Relaxed structures: R-3c PrAlO3(11-20) on Pnma GdAlO3(001)

1 cell of PrAlO3(11-20) on 1 of GdAlO3(001), with [1-10-1] along [100]; the film is strained by −0.3% and −1.7% in the plane and +0.4% along its normal. The learned potential PET-MAD placed the film on the substrate, for up to three pairs of terminations. DFT then relaxed up to 6 Å on each side of the interface, with the rest of the substrate held and the rest of the film rigid, and the same atoms of each slab alone.

The interface (28 Al, 14 Gd, 84 O and 14 Pr atoms), relaxed in r2SCAN+rVV10:
140
Lattice="5.2782 0 0 0 7.4027 0 0 0 50.4" pbc="T T F"
O 1.695 0.127 7.033
O 1.694 3.576 7.032
O 5.275 5.552 7.576
Gd 2.411 5.554 7.833
Gd 2.723 1.854 7.867
Al 0.14 3.751 8.002
Al 0.14 7.353 8.003
O 5.061 1.851 8.078
O 3.755 3.978 8.962
O 3.757 7.125 8.964
O 1.065 3.982 9.55
O 1.066 7.119 9.549
O 2.49 1.85 10.081
Gd 4.994 5.552 10.442
Al 2.64 0.002 10.509
Al 2.64 3.698 10.509
Gd 0.226 1.851 10.578
O 2.766 5.551 10.934
O 4.163 0.331 11.599
O 4.163 3.369 11.599
O 1.548 0.32 12.042
O 1.548 3.381 12.042
O 0.082 5.552 12.707
Al 0 0 13.104
Gd 2.854 1.851 13.054
Al 0 3.701 13.104
Gd 2.424 5.552 13.153
O 5.196 1.851 13.501
O 3.769 4.001 14.222
O 3.769 7.103 14.222
O 1.13 4.001 14.593
O 1.13 7.103 14.593
O 2.557 1.851 15.314
Al 2.639 0 15.711
Al 2.639 3.701 15.711
Gd 5.063 5.552 15.661
Gd 0.215 1.851 15.761
O 2.721 5.552 16.108
O 4.148 0.3 16.829
O 4.148 3.401 16.829
O 1.509 0.3 17.2
O 1.509 3.401 17.2
O 0.082 5.552 17.921
Al 0 0 18.318
Gd 2.854 1.851 18.268
Al 0 3.701 18.318
Gd 2.424 5.552 18.368
O 5.196 1.851 18.715
O 3.771 4.005 19.44
O 3.774 7.101 19.445
O 1.129 4.001 19.807
O 1.132 7.1 19.8
O 2.567 1.852 20.526
Al 2.634 -0.001 20.923
Al 2.638 3.702 20.925
Gd 5.064 5.551 20.879
Gd 0.205 1.85 20.986
O 2.716 5.552 21.331
O 4.121 0.281 22.073
O 4.137 3.419 22.055
O 1.497 0.31 22.379
O 1.513 3.402 22.404
O 0.081 5.55 23.159
Al 0.022 0.002 23.518
Gd 2.82 1.848 23.517
Al 0.013 3.699 23.522
Gd 2.49 5.551 23.605
O 5.196 1.851 23.86
O 3.818 3.954 24.715
O 3.86 7.154 24.762
O 1.234 7.151 24.919
O 1.189 3.938 24.974
O 2.628 1.85 25.86
Pr 0.024 1.851 26.22
Al 2.614 3.709 26.178
Pr 5.191 5.561 26.218
Al 2.599 7.394 26.177
O 2.634 5.551 26.484
O 4.012 3.52 27.446
O 1.292 0.192 27.525
O 3.923 0.176 27.546
O 1.383 3.516 27.627
O 5.258 5.552 28.679
Al 5.275 0.013 28.883
Pr 2.637 1.842 28.909
Al 5.249 3.688 28.882
Pr 2.605 5.551 28.9
O 5.244 1.851 29.118
O 3.839 3.823 30.128
O 1.376 7.28 30.154
O 1.201 3.818 30.325
O 4.012 7.284 30.299
O 2.614 1.851 31.436
Al 2.616 0 31.575
Pr 5.255 1.851 31.563
Al 2.616 3.701 31.575
Pr 5.256 5.552 31.587
O 2.618 5.552 31.714
O 1.178 0.071 32.794
O 4.054 3.628 32.795
O 3.816 0.072 33.034
O 1.415 3.63 33.035
O 5.253 5.552 34.115
Pr 2.616 5.553 34.242
Al 5.255 0 34.254
Pr 2.617 1.851 34.266
Al 5.255 3.701 34.254
O 5.257 1.851 34.393
O 3.817 3.773 35.473
O 1.415 7.33 35.474
O 1.177 3.774 35.714
O 4.054 7.332 35.714
O 2.614 1.851 36.794
Al 2.616 0 36.933
Pr 5.255 1.851 36.921
Al 2.616 3.701 36.933
Pr 5.256 5.552 36.945
O 2.618 5.552 37.072
O 1.189 0.066 38.16
O 3.974 3.619 38.24
O 1.336 3.624 38.309
O 3.835 0.089 38.385
O 5.215 5.553 39.522
Al 5.241 0.003 39.638
Pr 2.634 1.869 39.635
Al 5.261 3.698 39.634
Pr 2.645 5.534 39.597
O 5.264 1.85 39.744
O 1.418 7.327 40.797
O 1.338 3.786 40.884
O 3.923 3.743 41.038
O 3.995 7.357 41.138
Al 2.444 3.723 42.303
Al 2.469 7.378 42.274
Pr 0.021 1.857 42.368
O 2.76 1.86 42.426
Pr 0.015 5.547 42.413
O 2.8 5.541 42.582
O 0.979 0.013 43.345
O 0.962 3.683 43.405

The strained slab of R-3c PrAlO3(11-20) alone (14 Al, 42 O and 14 Pr atoms), relaxed in r2SCAN+rVV10:
70
Lattice="5.2782 0 0 0 7.4027 0 0 0 32" pbc="T T F"
O 0.941 7.371 6.867
O 0.97 3.723 6.95
O 2.817 1.836 7.663
Pr 5.275 1.841 7.871
O 2.753 5.567 7.909
Pr 5.276 5.558 7.925
Al 2.416 0.035 7.952
Al 2.457 3.663 7.994
O 3.99 3.631 9.126
O 3.893 0.067 9.254
O 1.314 0.15 9.367
O 1.424 3.585 9.487
O 5.277 5.553 10.458
Al 5.26 0.002 10.631
Al 5.234 3.704 10.629
Pr 2.631 5.573 10.612
Pr 2.652 1.831 10.662
O 5.192 1.855 10.788
O 3.806 3.823 11.848
O 1.355 7.307 11.925
O 3.995 7.294 12.031
O 1.155 3.786 12.115
O 2.611 1.852 13.181
Al 2.613 0.002 13.319
Pr 5.252 1.853 13.307
Al 2.613 3.703 13.319
Pr 5.253 5.554 13.331
O 2.615 5.553 13.458
O 1.175 0.073 14.538
O 4.051 3.63 14.539
O 3.813 0.074 14.779
O 1.413 3.632 14.779
O 5.25 5.553 15.86
Al 5.252 0.001 15.998
Pr 2.614 1.853 16.01
Al 5.252 3.703 15.998
Pr 2.613 5.554 15.986
O 5.254 1.852 16.137
O 3.814 3.774 17.217
O 1.412 7.331 17.218
O 1.174 3.776 17.458
O 4.051 7.333 17.458
O 2.611 1.852 18.538
Al 2.613 0.002 18.677
Pr 5.252 1.853 18.665
Al 2.613 3.703 18.677
Pr 5.253 5.554 18.689
O 2.615 5.553 18.816
O 1.186 0.068 19.905
O 3.971 3.62 19.984
O 3.832 0.091 20.129
O 1.333 3.626 20.053
Pr 2.642 5.536 21.341
O 5.212 5.555 21.266
Al 5.238 0.005 21.382
Pr 2.631 1.87 21.379
Al 5.258 3.699 21.378
O 5.261 1.851 21.488
O 1.415 7.329 22.541
O 1.335 3.787 22.628
O 3.92 3.745 22.782
O 3.992 7.359 22.882
Al 2.441 3.725 24.047
Al 2.466 7.38 24.018
Pr 0.018 1.859 24.112
O 2.757 1.862 24.17
Pr 0.012 5.549 24.157
O 2.797 5.542 24.326
O 0.976 0.014 25.089
O 0.959 3.685 25.149

The interface (28 Al, 14 Gd, 84 O and 14 Pr atoms), relaxed in r2SCAN+rVV10:
140
Lattice="5.2782 0 0 0 7.4027 0 0 0 50.4" pbc="T T F"
O 3.378 0.113 6.956
O 1.691 3.63 7.027
O 0.135 5.649 7.545
Gd 2.731 1.985 7.924
Gd 2.456 5.678 7.864
Al 0.186 3.82 8.017
Al 4.938 7.352 7.986
O 5.171 1.842 8.15
O 3.771 4.01 8.904
O 3.861 6.978 9.34
O 1.198 7.168 9.332
O 1.074 3.962 9.597
O 2.558 1.867 10.152
Gd 5.085 5.562 10.546
Gd 0.225 1.841 10.595
Al 2.645 3.71 10.587
Al 2.641 7.399 10.595
O 2.719 5.529 11.038
O 4.194 3.397 11.634
O 4.126 0.362 11.747
O 1.488 0.312 12.039
O 1.554 3.372 12.115
O 0.082 5.552 12.784
Gd 2.854 1.851 13.131
Al 0 0 13.18
Al 0 3.701 13.18
Gd 2.424 5.552 13.23
O 5.196 1.851 13.577
O 3.769 4.001 14.298
O 3.769 7.103 14.298
O 1.13 4.001 14.67
O 1.13 7.103 14.67
O 2.557 1.851 15.391
Gd 5.063 5.552 15.738
Al 2.639 0 15.788
Gd 0.215 1.851 15.837
Al 2.639 3.701 15.788
O 2.721 5.552 16.184
O 4.148 0.3 16.905
O 4.148 3.401 16.905
O 1.509 0.3 17.277
O 1.509 3.401 17.277
O 0.082 5.552 17.998
Gd 2.854 1.851 18.345
Al 0 0 18.395
Al 0 3.701 18.395
Gd 2.424 5.552 18.444
O 5.196 1.851 18.792
O 3.774 4.003 19.521
O 3.771 7.099 19.517
O 1.132 4.004 19.877
O 1.129 7.103 19.884
O 2.567 1.849 20.603
Al 2.635 3.702 20.999
Gd 5.064 5.553 20.956
Al 2.638 7.402 21.002
Gd 0.205 1.851 21.063
O 2.716 5.552 21.408
O 4.137 0.282 22.132
O 4.122 3.421 22.149
O 1.513 0.3 22.48
O 1.498 3.392 22.455
O 0.081 5.554 23.235
Al 0.013 0.002 23.598
Gd 2.82 1.853 23.593
Al 0.022 3.699 23.595
Gd 2.49 5.553 23.682
O 5.196 1.851 23.936
O 3.86 3.95 24.837
O 3.818 7.151 24.791
O 1.234 3.953 24.996
O 1.189 7.166 25.05
O 2.628 1.851 25.937
Pr 0.024 1.85 26.296
Al 2.599 3.71 26.253
Pr 5.191 5.543 26.294
Al 2.614 7.395 26.255
O 2.635 5.553 26.56
O 4.012 0.181 27.522
O 1.293 3.509 27.601
O 3.924 3.526 27.621
O 1.383 0.185 27.703
O 5.258 5.553 28.754
Al 5.25 0.013 28.958
Pr 2.637 1.859 28.985
Al 5.276 3.689 28.959
Pr 2.605 5.553 28.975
O 5.244 1.851 29.194
O 1.377 3.824 30.23
O 3.839 7.282 30.204
O 4.012 3.82 30.375
O 1.201 7.286 30.401
O 2.614 1.851 31.512
Pr 5.256 1.85 31.639
Al 2.617 0.001 31.651
Al 2.617 3.701 31.651
Pr 5.256 5.552 31.663
O 2.619 5.552 31.789
O 4.055 0.073 32.87
O 1.178 3.63 32.869
O 1.416 0.071 33.11
O 3.817 3.629 33.11
O 5.253 5.552 34.191
Al 5.256 0 34.329
Pr 2.617 1.851 34.342
Al 5.256 3.702 34.33
Pr 2.617 5.552 34.317
O 5.258 1.851 34.468
O 1.415 3.775 35.55
O 3.817 7.331 35.548
O 4.055 3.773 35.789
O 1.178 7.33 35.789
O 2.614 1.851 36.87
Al 2.617 0.001 37.009
Pr 5.256 1.85 36.996
Al 2.617 3.701 37.008
Pr 5.256 5.552 37.021
O 2.619 5.552 37.147
O 1.189 3.635 38.236
O 3.975 0.083 38.316
O 1.337 0.077 38.385
O 3.835 3.612 38.46
O 5.216 5.551 39.598
Al 5.261 0.004 39.709
Pr 2.634 1.833 39.71
Al 5.241 3.698 39.713
Pr 2.645 5.57 39.673
O 5.264 1.852 39.82
O 1.419 3.777 40.873
O 1.339 7.318 40.959
O 3.923 7.361 41.114
O 3.995 3.747 41.214
Pr 0.021 1.844 42.444
Al 2.469 3.726 42.35
Al 2.444 7.381 42.378
O 2.761 1.842 42.501
Pr 0.015 5.557 42.488
O 2.8 5.564 42.658
O 0.98 3.689 43.42
O 0.962 0.018 43.48

The interface (28 Al, 14 Gd, 84 O and 14 Pr atoms), relaxed in r2SCAN+rVV10:
140
Lattice="5.2782 0 0 0 7.4027 0 0 0 50.4" pbc="T T F"
O 3.378 0.113 6.971
O 1.691 3.63 7.042
O 0.135 5.649 7.56
Gd 2.731 1.985 7.939
Gd 2.456 5.678 7.879
Al 0.186 3.82 8.032
Al 4.938 7.352 8.001
O 5.171 1.842 8.165
O 3.771 4.01 8.919
O 1.198 7.168 9.347
O 3.861 6.978 9.355
O 1.074 3.962 9.612
O 2.558 1.867 10.167
Gd 0.225 1.841 10.61
Al 2.645 3.71 10.602
Gd 5.085 5.562 10.561
Al 2.641 7.399 10.61
O 2.719 5.529 11.053
O 4.194 3.397 11.649
O 4.126 0.362 11.762
O 1.488 0.312 12.054
O 1.554 3.372 12.13
O 0.082 5.552 12.798
Gd 2.854 1.851 13.146
Al 0 0 13.195
Al 0 3.701 13.195
Gd 2.424 5.552 13.245
O 5.196 1.851 13.592
O 3.769 4.001 14.313
O 3.769 7.103 14.313
O 1.13 4.001 14.684
O 1.13 7.103 14.684
O 2.557 1.851 15.406
Al 2.639 0 15.802
Al 2.639 3.701 15.802
Gd 5.063 5.552 15.753
Gd 0.215 1.851 15.852
O 2.721 5.552 16.199
O 4.148 0.3 16.92
O 4.148 3.401 16.92
O 1.509 0.3 17.292
O 1.509 3.401 17.292
O 0.082 5.552 18.013
Al 0 0 18.41
Gd 2.854 1.851 18.36
Al 0 3.701 18.41
Gd 2.424 5.552 18.459
O 5.196 1.851 18.806
O 3.771 4.005 19.531
O 3.774 7.101 19.536
O 1.129 4.001 19.899
O 1.132 7.1 19.892
O 2.567 1.852 20.618
Al 2.635 -0.001 21.014
Al 2.638 3.702 21.017
Gd 5.064 5.551 20.971
Gd 0.205 1.85 21.078
O 2.716 5.552 21.423
O 4.137 3.419 22.147
O 4.121 0.281 22.165
O 1.497 0.31 22.47
O 1.513 3.402 22.495
O 0.081 5.55 23.251
Al 0.022 0.002 23.61
Gd 2.819 1.848 23.609
Al 0.013 3.699 23.613
Gd 2.49 5.551 23.697
O 5.196 1.851 23.952
O 3.817 3.954 24.806
O 3.86 7.154 24.853
O 1.234 7.151 25.011
O 1.188 3.938 25.066
O 2.628 1.85 25.953
Pr 0.024 1.851 26.311
Al 2.614 3.709 26.27
Pr 5.191 5.561 26.309
Al 2.599 7.394 26.269
O 2.633 5.551 26.575
O 4.012 3.521 27.537
O 1.292 0.193 27.616
O 3.923 0.175 27.637
O 1.383 3.516 27.719
O 5.26 5.552 28.771
Al 5.275 0.013 28.975
Pr 2.637 1.843 29
Al 5.249 3.688 28.973
Pr 2.604 5.552 28.991
O 5.241 1.85 29.209
O 3.838 3.825 30.218
O 1.377 7.283 30.245
O 1.2 3.816 30.418
O 4.013 7.282 30.391
O 2.619 1.85 31.528
Al 2.616 0 31.666
Pr 5.256 1.85 31.654
Al 2.616 3.701 31.666
Pr 5.255 5.551 31.679
O 2.614 5.552 31.805
O 1.179 0.073 32.886
O 4.055 3.63 32.885
O 3.817 0.071 33.126
O 1.416 3.628 33.126
O 5.258 5.552 34.207
Al 5.256 -0.001 34.345
Al 5.256 3.701 34.345
Pr 2.616 5.551 34.333
Pr 2.616 1.85 34.358
O 5.253 1.85 34.484
O 3.817 3.774 35.565
O 1.416 7.331 35.564
O 1.178 3.772 35.805
O 4.056 7.33 35.805
O 2.619 1.85 36.886
Al 2.616 0 37.024
Pr 5.256 1.85 37.012
Al 2.616 3.701 37.024
Pr 5.255 5.551 37.037
O 2.614 5.552 37.163
O 1.174 0.071 38.233
O 4.059 3.633 38.232
O 3.821 0.068 38.5
O 1.412 3.631 38.501
O 5.258 5.552 39.633
Al 5.247 0.005 39.726
Pr 2.616 1.849 39.727
Al 5.264 3.696 39.727
Pr 2.616 5.551 39.693
O 5.254 1.851 39.818
O 3.805 3.752 40.845
O 1.426 7.355 40.844
O 1.212 3.746 41.301
O 4.019 7.357 41.296
O 2.618 1.849 42.448
Al 2.825 3.716 42.357
Al 2.407 7.387 42.356
Pr 5.255 1.847 42.464
Pr 5.254 5.551 42.518
O 2.616 5.553 42.574
O 0.948 0.019 43.464
O 4.28 3.68 43.466

The strained slab of R-3c PrAlO3(11-20) alone (14 Al, 42 O and 14 Pr atoms), relaxed in r2SCAN+rVV10:
70
Lattice="5.2782 0 0 0 7.4027 0 0 0 32" pbc="T T F"
O 0.955 3.727 6.916
O 4.277 7.381 6.916
O 2.617 1.853 7.825
Pr 5.255 1.853 7.876
Pr 5.255 5.554 7.929
Al 2.829 0.021 8.006
Al 2.404 3.685 8.006
O 2.616 5.554 7.968
O 1.185 0.054 9.039
O 4.047 3.652 9.039
O 3.776 0.057 9.543
O 1.456 3.648 9.543
O 5.257 5.554 10.508
Al 5.25 3.709 10.631
Pr 2.616 5.554 10.618
Al 5.261 7.399 10.631
Pr 2.616 1.853 10.659
O 5.254 1.853 10.727
O 3.79 3.779 11.817
O 1.442 7.331 11.818
O 1.139 3.778 12.141
O 4.094 7.327 12.141
O 2.619 1.853 13.182
Al 2.616 0.002 13.321
Pr 5.256 1.852 13.309
Al 2.617 3.703 13.321
Pr 5.255 5.553 13.333
O 2.615 5.554 13.46
O 1.179 0.075 14.541
O 4.055 3.632 14.539
O 3.817 0.073 14.78
O 1.417 3.631 14.78
O 5.258 5.554 15.861
Al 5.256 0.002 16
Pr 2.616 1.852 16.012
Al 5.256 3.703 16
Pr 2.616 5.553 15.988
O 5.254 1.852 16.139
O 3.818 3.776 17.22
O 1.416 7.333 17.218
O 1.178 3.774 17.459
O 4.056 7.332 17.459
O 2.619 1.853 18.54
Al 2.616 0.002 18.679
Pr 5.256 1.852 18.667
Al 2.617 3.703 18.679
Pr 5.255 5.553 18.691
O 2.615 5.554 18.818
O 1.174 0.073 19.888
O 4.059 3.635 19.887
O 3.821 0.07 20.154
O 1.412 3.634 20.156
Pr 2.616 5.553 21.348
O 5.258 5.554 21.288
Al 5.247 0.007 21.381
Pr 2.616 1.851 21.382
Al 5.264 3.699 21.382
O 5.254 1.853 21.473
O 3.805 3.754 22.5
O 1.426 7.357 22.499
O 1.212 3.748 22.956
O 4.019 7.359 22.951
Al 2.825 3.719 24.012
Al 2.407 7.389 24.011
Pr 5.255 1.85 24.118
O 2.618 1.852 24.103
O 2.616 5.555 24.228
Pr 5.254 5.553 24.172
O 0.948 0.021 25.118
O 4.28 3.682 25.121
